Relaxed structures from a DFT study of chd adsorbed on Al-terminated RuAl(100) precovered with 9.3 Al per nm²

They can include metastable forms and reference structures, such as a clean host or a free molecule. Learned potentials proposed many of the starting structures, and made any amorphous part.

A slab (Al58C6H8Ru36), relaxed in rev-vdW-DF2 with the first 48 atoms held:
108
Lattice="10.7907 0 0 -4.1503 9.9606 0 0 0 27.5" pbc="T T F"
Al 0 0 6
Al 4.15 0.83 6
Al 8.3 1.66 6
Al 1.66 2.49 6
Al 5.81 3.32 6
Al -0.83 4.15 6
Al 3.32 4.98 6
Al 7.471 5.81 6
Al 0.83 6.64 6
Al 4.98 7.471 6
Al -1.66 8.3 6
Al 2.49 9.131 6
Ru 2.075 0.415 7.496
Ru 6.225 1.245 7.496
Ru -0.415 2.075 7.496
Ru 3.735 2.905 7.496
Ru 7.886 3.735 7.496
Ru 1.245 4.565 7.496
Ru 5.395 5.395 7.496
Ru -1.245 6.225 7.496
Ru 2.905 7.056 7.496
Ru 7.055 7.886 7.496
Ru 0.415 8.716 7.496
Ru 4.565 9.546 7.496
Al 0 0 8.993
Al 4.15 0.83 8.993
Al 8.3 1.66 8.993
Al 1.66 2.49 8.993
Al 5.81 3.32 8.993
Al -0.83 4.15 8.993
Al 3.32 4.98 8.993
Al 7.471 5.81 8.993
Al 0.83 6.64 8.993
Al 4.98 7.471 8.993
Al -1.66 8.3 8.993
Al 2.49 9.131 8.993
Ru 2.075 0.415 10.489
Ru 6.225 1.245 10.489
Ru -0.415 2.075 10.489
Ru 3.735 2.905 10.489
Ru 7.886 3.735 10.489
Ru 1.245 4.565 10.489
Ru 5.395 5.395 10.489
Ru -1.245 6.225 10.489
Ru 2.905 7.056 10.489
Ru 7.055 7.886 10.489
Ru 0.415 8.716 10.489
Ru 4.565 9.546 10.489
Al 10.762 0.015 11.942
Al 0.839 6.636 11.945
Al -1.646 8.291 11.941
Al 4.184 0.837 11.978
Al 8.258 1.687 12.011
Al 1.657 2.495 11.954
Al 5.834 3.304 12.034
Al -0.856 4.143 11.98
Al 3.338 4.97 11.963
Al 7.476 5.777 11.978
Al 4.974 7.474 11.957
Al 2.489 9.159 11.985
Ru 2.034 0.407 13.441
Ru 7.046 7.918 13.447
Ru -0.438 2.079 13.483
Ru 3.719 2.886 13.538
Ru 1.261 4.55 13.477
Ru 5.407 5.418 13.541
Ru -1.225 6.213 13.484
Ru 2.927 7.051 13.484
Ru 0.437 8.703 13.486
Ru 4.552 9.569 13.497
Ru 6.245 1.234 13.779
Ru 7.901 3.724 13.751
Al 0.857 6.622 14.747
Al -1.662 8.3 14.72
Al 10.76 0.018 14.808
Al 4.024 0.767 14.75
Al 1.582 2.454 14.813
Al 3.319 4.981 14.791
Al 7.486 5.932 14.765
Al 4.985 7.552 14.821
Al 5.733 3.378 14.913
Al -0.739 4.145 14.868
Al 2.533 9.046 14.886
Al 8.415 1.603 15.001
Al -1.174 6.316 16.608
Al 0.361 8.614 16.597
Al 2.067 0.318 16.684
Al 5.728 1.23 16.655
Al 3.53 2.86 16.652
Al 7.714 4.157 16.688
Al 1.294 4.649 16.729
Al 5.373 5.586 16.665
Al 2.845 6.96 16.739
Al 7.136 7.936 16.684
H 10.009 1.587 17.207
H 4.238 9.701 17.455
C 8.99 1.797 17.552
C 8.112 0.755 17.768
C 8.676 3.118 18.152
H -1.192 3.704 18.278
C 6.807 0.968 18.379
H 6.385 0.031 18.769
H 5.841 2.844 19.001
C 6.644 2.166 19.342
C 7.94 2.961 19.49
H 7.733 3.946 19.939
H 8.617 2.425 20.182
H 6.32 1.788 20.326

A slab (Al58C6H8Ru36), relaxed in rev-vdW-DF2 with the first 48 atoms held:
108
Lattice="10.7907 0 0 -4.1503 9.9606 0 0 0 27.5" pbc="T T F"
Al 0 0 6
Al 4.15 0.83 6
Al 8.3 1.66 6
Al 1.66 2.49 6
Al 5.81 3.32 6
Al -0.83 4.15 6
Al 3.32 4.98 6
Al 7.471 5.81 6
Al 0.83 6.64 6
Al 4.98 7.471 6
Al -1.66 8.3 6
Al 2.49 9.131 6
Ru 2.075 0.415 7.496
Ru 6.225 1.245 7.496
Ru -0.415 2.075 7.496
Ru 3.735 2.905 7.496
Ru 7.886 3.735 7.496
Ru 1.245 4.565 7.496
Ru 5.395 5.395 7.496
Ru -1.245 6.225 7.496
Ru 2.905 7.056 7.496
Ru 7.055 7.886 7.496
Ru 0.415 8.716 7.496
Ru 4.565 9.546 7.496
Al 0 0 8.993
Al 4.15 0.83 8.993
Al 8.3 1.66 8.993
Al 1.66 2.49 8.993
Al 5.81 3.32 8.993
Al -0.83 4.15 8.993
Al 3.32 4.98 8.993
Al 7.471 5.81 8.993
Al 0.83 6.64 8.993
Al 4.98 7.471 8.993
Al -1.66 8.3 8.993
Al 2.49 9.131 8.993
Ru 2.075 0.415 10.489
Ru 6.225 1.245 10.489
Ru -0.415 2.075 10.489
Ru 3.735 2.905 10.489
Ru 7.886 3.735 10.489
Ru 1.245 4.565 10.489
Ru 5.395 5.395 10.489
Ru -1.245 6.225 10.489
Ru 2.905 7.056 10.489
Ru 7.055 7.886 10.489
Ru 0.415 8.716 10.489
Ru 4.565 9.546 10.489
Al 10.782 0.008 11.962
Al 4.16 0.833 11.975
Al 8.289 1.654 11.986
Al 1.65 2.494 11.972
Al 5.812 3.297 11.97
Al -0.827 4.146 11.985
Al 3.297 4.977 11.963
Al 7.5 5.804 11.965
Al 0.827 6.632 11.982
Al 4.971 7.496 11.957
Al -1.645 8.287 11.973
Al 2.497 9.153 11.985
Ru 5.392 5.421 13.409
Ru 2.058 0.404 13.497
Ru -0.425 2.056 13.499
Ru 3.703 2.905 13.524
Ru 2.926 7.077 13.498
Ru 7.039 7.898 13.466
Ru 0.444 8.715 13.528
Ru 4.58 9.535 13.541
Ru 6.234 1.255 13.586
Ru 7.888 3.727 13.55
Ru 1.25 4.564 13.562
Ru -1.239 6.195 13.574
Al 4.116 0.825 14.785
Al 5.761 3.403 14.765
Al 3.372 5.015 14.804
Al 7.411 5.84 14.79
Al 0.864 6.659 14.829
Al -1.67 8.291 14.77
Al 10.784 0 14.89
Al 8.35 1.632 14.89
Al 1.6 2.45 14.856
Al -0.819 4.071 14.881
Al 5.003 7.46 14.919
Al 2.546 9.124 14.901
Al 3.682 2.881 16.649
Al -1.259 6.166 16.629
Al 0.429 8.749 16.646
Al 2.119 0.322 16.664
Al 6.139 1.368 16.658
Al 7.759 3.756 16.653
Al 1.307 4.607 16.658
Al 5.394 5.403 16.687
Al 2.875 6.971 16.798
Al 7.205 7.848 16.825
H 4.938 9.239 17.61
C 6.295 7.893 18.711
C 5.161 8.944 18.653
C 3.452 7.058 18.79
C 4.564 6.101 18.98
C 5.879 6.529 19.019
H 3.051 9.188 19.073
H 5.499 9.87 19.147
H 4.338 5.067 19.262
H 6.655 5.81 19.309
H 2.545 6.694 19.302
H 7.142 8.195 19.348
C 3.85 8.457 19.283
H 3.968 8.415 20.383

A slab (Al58C6H8Ru36), relaxed in rev-vdW-DF2 with the first 48 atoms held:
108
Lattice="10.7907 0 0 -4.1503 9.9606 0 0 0 27.5" pbc="T T F"
Al 0 0 6
Al 4.15 0.83 6
Al 8.3 1.66 6
Al 1.66 2.49 6
Al 5.81 3.32 6
Al -0.83 4.15 6
Al 3.32 4.98 6
Al 7.471 5.81 6
Al 0.83 6.64 6
Al 4.98 7.471 6
Al -1.66 8.3 6
Al 2.49 9.131 6
Ru 2.075 0.415 7.496
Ru 6.225 1.245 7.496
Ru -0.415 2.075 7.496
Ru 3.735 2.905 7.496
Ru 7.886 3.735 7.496
Ru 1.245 4.565 7.496
Ru 5.395 5.395 7.496
Ru -1.245 6.225 7.496
Ru 2.905 7.056 7.496
Ru 7.055 7.886 7.496
Ru 0.415 8.716 7.496
Ru 4.565 9.546 7.496
Al 0 0 8.993
Al 4.15 0.83 8.993
Al 8.3 1.66 8.993
Al 1.66 2.49 8.993
Al 5.81 3.32 8.993
Al -0.83 4.15 8.993
Al 3.32 4.98 8.993
Al 7.471 5.81 8.993
Al 0.83 6.64 8.993
Al 4.98 7.471 8.993
Al -1.66 8.3 8.993
Al 2.49 9.131 8.993
Ru 2.075 0.415 10.489
Ru 6.225 1.245 10.489
Ru -0.415 2.075 10.489
Ru 3.735 2.905 10.489
Ru 7.886 3.735 10.489
Ru 1.245 4.565 10.489
Ru 5.395 5.395 10.489
Ru -1.245 6.225 10.489
Ru 2.905 7.056 10.489
Ru 7.055 7.886 10.489
Ru 0.415 8.716 10.489
Ru 4.565 9.546 10.489
Al 4.161 0.812 11.972
Al 8.298 1.662 11.976
Al 1.641 2.482 11.963
Al 5.826 3.312 11.97
Al -0.844 4.143 11.981
Al 3.302 4.995 11.961
Al 7.488 5.807 11.972
Al 0.823 6.646 11.982
Al 4.981 7.489 11.964
Al -1.652 8.296 11.986
Al 2.49 9.146 11.982
Al -4.141 9.955 11.968
Ru 3.705 2.91 13.432
Ru 5.378 5.421 13.443
Ru 2.066 0.418 13.533
Ru -0.408 2.061 13.493
Ru 1.241 4.556 13.508
Ru 2.912 7.063 13.51
Ru 7.049 7.893 13.53
Ru 4.58 9.545 13.492
Ru 6.245 1.264 13.567
Ru 7.876 3.709 13.567
Ru -1.239 6.191 13.556
Ru 0.449 8.723 13.563
Al 4.135 0.885 14.776
Al 5.705 3.386 14.796
Al 7.42 5.806 14.773
Al 0.84 6.631 14.834
Al -1.648 8.29 14.794
Al 10.761 0.019 14.879
Al 8.372 1.612 14.887
Al 1.643 2.491 14.89
Al -0.804 4.073 14.872
Al 3.338 4.965 14.861
Al 4.972 7.491 14.891
Al 2.573 9.137 14.874
Al 6.192 1.371 16.588
Al 7.76 3.718 16.582
Al -1.325 6.137 16.627
Al 0.465 8.821 16.624
Al 2.113 0.371 16.654
Al 1.261 4.679 16.703
Al 2.787 7.005 16.718
Al 7.107 7.868 16.651
Al 3.686 2.829 16.81
Al 5.454 5.463 16.788
C 3.453 3.982 18.542
C 4.312 5.25 18.522
C 1.945 4.24 18.589
C 3.507 6.552 18.583
H 1.422 3.286 18.791
H 4.2 7.395 18.764
H 5.062 5.209 19.334
H 3.775 3.314 19.363
H 0.477 5.59 19.465
C 1.524 5.283 19.642
C 2.446 6.524 19.695
H 1.847 7.451 19.671
H 1.526 4.792 20.633
H 2.98 6.533 20.664

A slab (Al58C6H8Ru36), relaxed in rev-vdW-DF2 with the first 48 atoms held:
108
Lattice="10.7907 0 0 -4.1503 9.9606 0 0 0 27.5" pbc="T T F"
Al 0 0 6
Al 4.15 0.83 6
Al 8.3 1.66 6
Al 1.66 2.49 6
Al 5.81 3.32 6
Al -0.83 4.15 6
Al 3.32 4.98 6
Al 7.471 5.81 6
Al 0.83 6.64 6
Al 4.98 7.471 6
Al -1.66 8.3 6
Al 2.49 9.131 6
Ru 2.075 0.415 7.496
Ru 6.225 1.245 7.496
Ru -0.415 2.075 7.496
Ru 3.735 2.905 7.496
Ru 7.886 3.735 7.496
Ru 1.245 4.565 7.496
Ru 5.395 5.395 7.496
Ru -1.245 6.225 7.496
Ru 2.905 7.056 7.496
Ru 7.055 7.886 7.496
Ru 0.415 8.716 7.496
Ru 4.565 9.546 7.496
Al 0 0 8.993
Al 4.15 0.83 8.993
Al 8.3 1.66 8.993
Al 1.66 2.49 8.993
Al 5.81 3.32 8.993
Al -0.83 4.15 8.993
Al 3.32 4.98 8.993
Al 7.471 5.81 8.993
Al 0.83 6.64 8.993
Al 4.98 7.471 8.993
Al -1.66 8.3 8.993
Al 2.49 9.131 8.993
Ru 2.075 0.415 10.489
Ru 6.225 1.245 10.489
Ru -0.415 2.075 10.489
Ru 3.735 2.905 10.489
Ru 7.886 3.735 10.489
Ru 1.245 4.565 10.489
Ru 5.395 5.395 10.489
Ru -1.245 6.225 10.489
Ru 2.905 7.056 10.489
Ru 7.055 7.886 10.489
Ru 0.415 8.716 10.489
Ru 4.565 9.546 10.489
Al 10.78 0.005 11.962
Al 4.168 0.805 11.965
Al 8.302 1.673 11.986
Al 1.633 2.49 11.957
Al 5.833 3.328 11.97
Al -0.848 4.135 11.986
Al 3.314 5.004 11.963
Al 7.472 5.8 11.975
Al 0.837 6.646 11.982
Al 4.973 7.478 11.972
Al -1.642 8.291 11.972
Al 2.496 9.129 11.985
Ru 3.71 2.898 13.408
Ru 2.058 0.424 13.464
Ru 6.234 1.246 13.55
Ru -0.4 2.066 13.541
Ru 1.234 4.537 13.5
Ru 5.383 5.425 13.525
Ru -1.233 6.198 13.529
Ru 7.059 7.905 13.497
Ru 4.579 9.562 13.499
Ru 7.879 3.723 13.586
Ru 2.908 7.051 13.563
Ru 0.445 8.721 13.573
Al 4.1 0.873 14.79
Al 5.715 3.333 14.765
Al 3.309 4.918 14.805
Al 7.462 5.843 14.785
Al 0.826 6.603 14.829
Al -1.655 8.313 14.77
Al -0.002 0.006 14.89
Al 8.345 1.625 14.89
Al 1.68 2.471 14.919
Al -0.803 4.101 14.902
Al 4.995 7.542 14.855
Al 2.567 9.15 14.881
Al 5.397 5.453 16.648
Al -1.27 6.199 16.646
Al 0.463 8.753 16.63
Al 6.159 1.353 16.654
Al 3.728 2.901 16.689
Al 7.739 3.767 16.658
Al 2.891 6.982 16.657
Al 7.157 7.88 16.663
Al 2.16 0.294 16.82
Al 1.313 4.627 16.797
H 0.002 1.854 17.616
C 1.764 1.107 18.712
C 0.363 1.76 18.658
C 1.47 4.054 18.785
C 2.871 2.003 19.021
C 2.777 3.383 18.971
H -0.653 3.624 19.081
H -0.364 1.1 19.159
H 1.805 0.203 19.341
H 3.829 1.554 19.31
C 0.326 3.159 19.286
H 3.648 3.98 19.259
H 1.468 5.031 19.299
H 0.417 3.067 20.385

A slab (Al58C6H8Ru36), relaxed in rev-vdW-DF2 with the first 48 atoms held:
108
Lattice="10.7907 0 0 -4.1503 9.9606 0 0 0 27.5" pbc="T T F"
Al 0 0 6
Al 4.15 0.83 6
Al 8.3 1.66 6
Al 1.66 2.49 6
Al 5.81 3.32 6
Al -0.83 4.15 6
Al 3.32 4.98 6
Al 7.471 5.81 6
Al 0.83 6.64 6
Al 4.98 7.471 6
Al -1.66 8.3 6
Al 2.49 9.131 6
Ru 2.075 0.415 7.496
Ru 6.225 1.245 7.496
Ru -0.415 2.075 7.496
Ru 3.735 2.905 7.496
Ru 7.886 3.735 7.496
Ru 1.245 4.565 7.496
Ru 5.395 5.395 7.496
Ru -1.245 6.225 7.496
Ru 2.905 7.056 7.496
Ru 7.055 7.886 7.496
Ru 0.415 8.716 7.496
Ru 4.565 9.546 7.496
Al 0 0 8.993
Al 4.15 0.83 8.993
Al 8.3 1.66 8.993
Al 1.66 2.49 8.993
Al 5.81 3.32 8.993
Al -0.83 4.15 8.993
Al 3.32 4.98 8.993
Al 7.471 5.81 8.993
Al 0.83 6.64 8.993
Al 4.98 7.471 8.993
Al -1.66 8.3 8.993
Al 2.49 9.131 8.993
Ru 2.075 0.415 10.489
Ru 6.225 1.245 10.489
Ru -0.415 2.075 10.489
Ru 3.735 2.905 10.489
Ru 7.886 3.735 10.489
Ru 1.245 4.565 10.489
Ru 5.395 5.395 10.489
Ru -1.245 6.225 10.489
Ru 2.905 7.056 10.489
Ru 7.055 7.886 10.489
Ru 0.415 8.716 10.489
Ru 4.565 9.546 10.489
Al 10.76 0.016 11.938
Al -1.639 8.281 11.944
Al 4.191 0.838 11.979
Al 8.258 1.686 12.011
Al 1.649 2.502 11.96
Al 5.832 3.3 12.028
Al -0.847 4.143 11.986
Al 3.328 4.966 11.959
Al 7.485 5.777 11.974
Al 0.832 6.634 11.953
Al 4.972 7.483 11.953
Al 2.486 9.16 11.986
Ru 2.035 0.404 13.417
Ru 7.053 7.913 13.442
Ru -0.454 2.07 13.506
Ru 3.723 2.889 13.538
Ru 1.256 4.548 13.502
Ru 5.402 5.43 13.511
Ru -1.223 6.205 13.513
Ru 2.92 7.047 13.473
Ru 0.442 8.709 13.503
Ru 4.553 9.581 13.483
Ru 7.905 3.708 13.686
Ru 6.261 1.244 13.807
Al 4.009 0.774 14.743
Al 7.474 5.901 14.747
Al -1.658 8.303 14.729
Al 10.774 0.011 14.797
Al 1.582 2.44 14.809
Al 3.33 4.986 14.786
Al 0.858 6.631 14.776
Al 4.983 7.567 14.797
Al 5.756 3.419 14.892
Al -0.762 4.125 14.891
Al 2.552 9.037 14.881
Al 8.437 1.594 15.15
Al 5.831 1.247 16.541
Al 3.571 2.835 16.64
Al 5.369 5.605 16.628
Al -1.178 6.282 16.624
Al 0.373 8.67 16.641
Al 2.054 0.307 16.677
Al 7.736 4.19 16.74
Al 1.354 4.643 16.718
Al 2.878 6.965 16.746
Al 7.138 7.918 16.661
H 9.038 0.074 17.047
C 8.689 1.102 17.255
H -0.303 2.346 17.254
C 7.434 1.017 18.042
C 9.801 1.89 17.993
H 7.027 0.038 18.325
H -0.368 1.179 18.567
C 7.803 3.355 18.62
C 6.969 2.165 18.677
C 9.269 2.975 18.939
H -0.881 3.874 18.889
H 6.045 2.144 19.264
H 7.428 4.165 19.265
H 9.306 2.616 19.983
